Relaxed surfaces of Ge4Te (Cmcm)

Miller indices refer to the conventional cell with roughly a = 4.1 Å, b = 31.6 Å, c = 4.0 Å. A slab's termination, or an adsorbate's site, needn't be the most stable one. Unless it was free, the lattice is the bulk crystal's, which may come from another functional.

A (010) slab (8 Ge and 2 Te atoms), relaxed in r2SCAN+rVV10:
10
Lattice="3.9815 0 0 0 4.0718 0 0 0 27.4685" pbc="T T F"
Te 0.995 0 7.145
Ge 2.986 0 8.814
Ge 2.986 2.036 10.201
Ge 0.995 2.036 11.625
Ge 0.995 0 13.023
Ge 2.986 0 14.446
Ge 2.986 2.036 15.843
Ge 0.995 2.036 17.268
Ge 0.995 0 18.655
Te 2.986 0 20.323
